Relaxed structures: P6/mmm BaAg5(0001) on Fm-3m SrCl2(111)

3 cells of BaAg5(0001) on 4 of SrCl2(111), with [01-10] along [10-1]; the film is strained by −2.4% and −2.4% in the plane and +2.4% along its normal. The learned potential PET-MAD placed the film on the substrate, for up to three pairs of terminations. DFT then relaxed up to 6 Å on each side of the interface, with the rest of the substrate held and the rest of the film rigid, and the same atoms of each slab alone.

The interface (45 Ag, 9 Ba, 40 Cl and 20 Sr atoms), relaxed in r2SCAN+rVV10:
114
Lattice="9.846 0 0 -4.923 8.5269 0 0 0 46.08" pbc="T T F"
Cl 2.463 1.424 6.618
Cl 7.386 1.424 6.618
Cl 0.002 5.687 6.618
Cl 4.925 5.687 6.618
Sr -0.002 2.84 7.72
Sr 4.921 2.84 7.72
Sr -2.464 7.103 7.72
Sr 2.459 7.103 7.72
Cl 0 0.001 8.72
Cl 4.923 0.001 8.72
Cl -2.461 4.264 8.72
Cl 2.462 4.264 8.72
Cl -0.001 2.842 10.718
Cl 4.921 2.842 10.718
Cl -2.463 7.105 10.718
Cl 2.46 7.105 10.718
Sr 0 0 11.717
Sr 4.923 0 11.717
Sr -2.462 4.263 11.717
Sr 2.462 4.263 11.717
Cl 2.462 1.421 12.722
Cl 7.385 1.421 12.722
Cl 0 5.685 12.722
Cl 4.923 5.685 12.722
Cl 0 0 14.732
Cl 4.923 0 14.732
Cl -2.462 4.263 14.732
Cl 2.462 4.263 14.732
Sr 2.462 1.421 15.737
Sr 7.385 1.421 15.737
Sr 0 5.685 15.737
Sr 4.923 5.685 15.737
Cl 0 2.842 16.742
Cl 4.923 2.842 16.742
Cl -2.462 7.106 16.742
Cl 2.462 7.106 16.742
Cl 2.462 1.421 18.752
Cl 7.385 1.421 18.752
Cl 0 5.685 18.752
Cl 4.923 5.685 18.752
Sr 0 2.842 19.757
Sr 4.923 2.842 19.757
Sr -2.462 7.106 19.757
Sr 2.462 7.106 19.757
Cl 0.002 8.525 20.708
Cl -0.002 0.025 20.792
Cl -2.441 4.251 20.768
Cl 2.438 4.251 20.792
Cl 4.911 2.889 22.732
Cl -2.508 7.092 22.732
Cl 0.008 2.838 22.848
Cl 2.517 7.073 22.751
Sr 4.771 0.088 23.584
Sr -2.363 4.207 23.731
Sr 2.501 4.331 23.88
Sr 4.883 8.457 23.878
Cl 7.204 1.246 24.773
Cl 2.367 1.473 24.794
Cl 5.121 5.569 24.823
Cl 0.061 5.928 24.772
Ba 1.355 7.728 27.293
Ba 1.341 2.054 27.739
Ba 6.002 5.044 27.791
Ag 4.634 1.996 27.922
Ag 7.825 2.234 27.903
Ag -0.501 4.872 27.902
Ag 2.755 4.875 27.857
Ag -1.89 7.753 27.922
Ag 4.528 7.944 27.858
Ag 3.707 0.685 30.237
Ag 8.607 0.688 30.194
Ag 6.177 2.109 30.217
Ag 3.707 3.53 30.196
Ag 1.231 4.966 30.193
Ag -1.214 6.36 30.217
Ag 3.677 6.387 30.169
Ag -3.68 7.788 30.197
Ag -1.207 3.522 30.26
Ba 1.245 2.106 32.5
Ag 4.532 2.113 32.53
Ag 7.804 2.094 32.537
Ba 6.166 4.949 32.51
Ag -0.388 4.958 32.537
Ag 2.881 4.954 32.516
Ag -2.041 7.782 32.53
Ba 1.243 7.791 32.453
Ag 4.519 7.791 32.516
Ag 3.706 0.685 34.859
Ag 8.629 0.685 34.859
Ag 6.167 2.106 34.859
Ag -1.217 3.527 34.859
Ag 3.706 3.527 34.859
Ag 1.244 4.948 34.859
Ag -1.217 6.369 34.859
Ag 3.706 6.369 34.859
Ag -3.679 7.79 34.859
Ag 4.528 2.111 37.155
Ag 7.809 2.109 37.155
Ag -0.395 4.954 37.155
Ag 2.886 4.951 37.155
Ag -2.037 7.793 37.155
Ag 4.528 7.796 37.155
Ba 1.244 2.107 37.314
Ba 6.167 4.949 37.314
Ba 1.244 7.791 37.314
Ag 3.7 0.688 39.464
Ag 8.62 0.685 39.463
Ag 6.162 2.109 39.465
Ag -1.223 3.53 39.464
Ag 3.697 3.527 39.463
Ag 1.238 4.951 39.465
Ag -1.226 6.369 39.463
Ag 3.7 6.372 39.464
Ag -3.685 7.793 39.465

The strained slab of P6/mmm BaAg5(0001) alone (45 Ag and 9 Ba atoms), relaxed in r2SCAN+rVV10:
54
Lattice="9.846 0 0 -4.923 8.5269 0 0 0 26.88" pbc="T T F"
Ba 1.242 7.783 6.825
Ba 1.249 2.095 8.27
Ba 6.163 4.944 8.266
Ag 4.724 1.766 8.484
Ag 7.611 1.759 8.488
Ag -0.202 5.279 8.489
Ag 2.687 5.273 8.484
Ag -1.651 7.778 8.484
Ag 4.137 7.787 8.484
Ag -1.219 3.519 10.632
Ag 3.705 3.519 10.631
Ag -3.68 7.783 10.631
Ag 3.658 0.704 10.829
Ag 8.68 0.709 10.827
Ag 6.168 2.16 10.827
Ag 1.242 4.878 10.827
Ag -1.272 6.329 10.826
Ag 3.75 6.335 10.829
Ba 1.243 7.782 12.891
Ba 1.234 2.102 13.036
Ba 6.174 4.935 13.033
Ag 4.506 2.13 13.091
Ag 7.811 2.106 13.099
Ag -0.403 4.931 13.098
Ag 2.902 4.907 13.091
Ag -2.077 7.781 13.091
Ag 4.562 7.782 13.091
Ag 3.704 0.675 15.414
Ag 8.627 0.675 15.414
Ag 6.165 2.096 15.414
Ag -1.22 3.518 15.414
Ag 3.704 3.518 15.414
Ag 1.242 4.939 15.414
Ag -1.219 6.36 15.414
Ag 3.704 6.36 15.414
Ag -3.681 7.781 15.414
Ag 4.526 2.102 17.71
Ag 7.807 2.099 17.711
Ag -0.397 4.944 17.71
Ag 2.884 4.942 17.711
Ag -2.039 7.784 17.711
Ag 4.526 7.787 17.71
Ba 1.242 2.097 17.869
Ba 6.165 4.94 17.869
Ba 1.242 7.782 17.869
Ag 3.698 0.679 20.019
Ag 8.618 0.675 20.018
Ag 6.159 2.099 20.02
Ag -1.225 3.521 20.019
Ag 3.695 3.518 20.018
Ag 1.236 4.942 20.02
Ag -1.228 6.36 20.018
Ag 3.698 6.363 20.019
Ag -3.687 7.784 20.02

The interface (45 Ag, 9 Ba, 40 Cl and 20 Sr atoms), relaxed in r2SCAN+rVV10:
114
Lattice="9.846 0 0 -4.923 8.5269 0 0 0 46.08" pbc="T T F"
Cl 2.463 1.424 6.627
Cl 7.386 1.424 6.627
Cl 0.002 5.687 6.627
Cl 4.925 5.687 6.627
Sr -0.002 2.84 7.729
Sr 4.921 2.84 7.729
Sr -2.464 7.103 7.729
Sr 2.459 7.103 7.729
Cl 0 0.001 8.729
Cl 4.923 0.001 8.729
Cl -2.461 4.264 8.729
Cl 2.462 4.264 8.729
Cl -0.001 2.842 10.727
Cl 4.921 2.842 10.727
Cl -2.463 7.105 10.727
Cl 2.46 7.105 10.727
Sr 0 0 11.727
Sr 4.923 0 11.727
Sr -2.462 4.263 11.727
Sr 2.462 4.263 11.727
Cl 2.462 1.421 12.731
Cl 7.385 1.421 12.731
Cl 0 5.685 12.731
Cl 4.923 5.685 12.731
Cl 0 0 14.741
Cl 4.923 0 14.741
Cl -2.462 4.263 14.741
Cl 2.462 4.263 14.741
Sr 2.462 1.421 15.746
Sr 7.385 1.421 15.746
Sr 0 5.685 15.746
Sr 4.923 5.685 15.746
Cl 0 2.842 16.751
Cl 4.923 2.842 16.751
Cl -2.462 7.106 16.751
Cl 2.462 7.106 16.751
Cl 2.462 1.421 18.761
Cl 7.385 1.421 18.761
Cl 0 5.685 18.761
Cl 4.923 5.685 18.761
Sr 0 2.842 19.766
Sr 4.923 2.842 19.766
Sr -2.462 7.106 19.766
Sr 2.462 7.106 19.766
Cl 9.841 -0.001 20.778
Cl -2.457 4.261 20.771
Cl 2.459 4.269 20.777
Cl 0.008 8.522 20.777
Cl 0.034 2.822 22.773
Cl 4.894 2.83 22.76
Cl -2.469 7.137 22.762
Cl 2.475 7.096 22.801
Sr -2.447 4.256 23.703
Sr 0.024 0.004 23.785
Sr 4.898 0.013 23.769
Sr 2.471 4.238 23.782
Cl 7.367 1.445 24.692
Cl 4.979 5.65 24.722
Cl -0.023 5.686 24.695
Cl 2.463 1.419 24.938
Ag 4.542 0.164 27.483
Ag 9.438 0.186 27.512
Ag 6.972 1.611 27.461
Ag -0.418 3.027 27.489
Ag 4.512 3.024 27.466
Ag 2.047 4.443 27.509
Ag -0.423 5.86 27.46
Ag 4.492 5.877 27.451
Ag -2.873 7.289 27.47
Ba 2.048 1.604 29.505
Ba 6.982 4.441 29.605
Ba 2.052 7.286 29.596
Ag 5.344 1.607 29.772
Ag 8.595 1.609 29.788
Ag 0.394 4.459 29.787
Ag 3.724 4.463 29.778
Ag 5.333 7.25 29.78
Ag -1.229 7.275 29.772
Ag 4.517 0.179 32.055
Ag 9.443 0.179 32.064
Ag 6.976 1.6 32.091
Ag -0.407 3.022 32.072
Ag 4.516 3.02 32.069
Ag 2.056 4.44 32.063
Ag -0.408 5.865 32.091
Ag 4.516 5.863 32.092
Ag -2.868 7.286 32.07
Ba 2.056 1.599 34.411
Ag 5.338 1.599 34.411
Ag 8.62 1.599 34.411
Ag 0.415 4.442 34.411
Ag 3.697 4.442 34.411
Ba 6.979 4.442 34.411
Ag -1.226 7.284 34.411
Ba 2.056 7.284 34.411
Ag 5.338 7.284 34.411
Ag 4.524 0.173 36.728
Ag 9.442 0.179 36.725
Ag 6.981 1.605 36.727
Ag -0.399 3.016 36.728
Ag 4.519 3.021 36.725
Ag 2.058 4.448 36.727
Ag -0.404 5.863 36.725
Ag 4.524 5.858 36.728
Ag -2.865 7.29 36.727
Ag 5.335 1.612 39.02
Ag 8.613 1.599 39.032
Ag 3.69 4.441 39.032
Ag 0.412 4.455 39.02
Ag -1.233 7.283 39.032
Ag 5.335 7.297 39.02
Ba 2.05 1.604 39.462
Ba 6.973 4.446 39.462
Ba 2.05 7.288 39.462

The strained slab of P6/mmm BaAg5(0001) alone (45 Ag and 9 Ba atoms), relaxed in r2SCAN+rVV10:
54
Lattice="9.846 0 0 -4.923 8.5269 0 0 0 25.6" pbc="T T F"
Ag 4.522 0.178 6.81
Ag 9.445 0.178 6.815
Ag 6.983 1.599 6.815
Ag -0.401 3.02 6.81
Ag 4.522 3.02 6.815
Ag 2.061 4.441 6.815
Ag -0.401 5.863 6.815
Ag 4.522 5.863 6.81
Ag -2.862 7.284 6.815
Ba 2.061 1.599 8.882
Ba 6.984 4.442 8.882
Ba 2.061 7.284 8.882
Ag 5.34 1.595 9.114
Ag 8.627 1.602 9.113
Ag 0.417 4.437 9.114
Ag 3.704 4.445 9.113
Ag -1.219 7.287 9.113
Ag 5.34 7.279 9.114
Ag 4.524 0.178 11.4
Ag 9.447 0.178 11.403
Ag 6.985 1.599 11.403
Ag -0.399 3.02 11.4
Ag 4.524 3.02 11.403
Ag 2.063 4.441 11.403
Ag -0.399 5.862 11.403
Ag 4.524 5.862 11.4
Ag -2.86 7.283 11.403
Ba 2.065 1.598 13.737
Ag 5.347 1.598 13.737
Ag 8.629 1.598 13.737
Ag 0.424 4.44 13.737
Ag 3.706 4.44 13.737
Ba 6.988 4.44 13.737
Ag -1.217 7.282 13.737
Ba 2.065 7.282 13.737
Ag 5.347 7.282 13.737
Ag 4.532 0.172 16.054
Ag 9.45 0.177 16.051
Ag 6.989 1.604 16.052
Ag -0.391 3.014 16.054
Ag 4.527 3.019 16.051
Ag 2.066 4.446 16.052
Ag -0.396 5.862 16.051
Ag 4.532 5.856 16.054
Ag -2.857 7.288 16.052
Ag 5.344 1.611 18.346
Ag 0.42 4.453 18.346
Ag 5.344 7.295 18.346
Ag 8.621 1.597 18.357
Ag 3.698 4.439 18.357
Ag -1.225 7.282 18.357
Ba 2.058 1.602 18.788
Ba 6.981 4.444 18.788
Ba 2.058 7.286 18.788
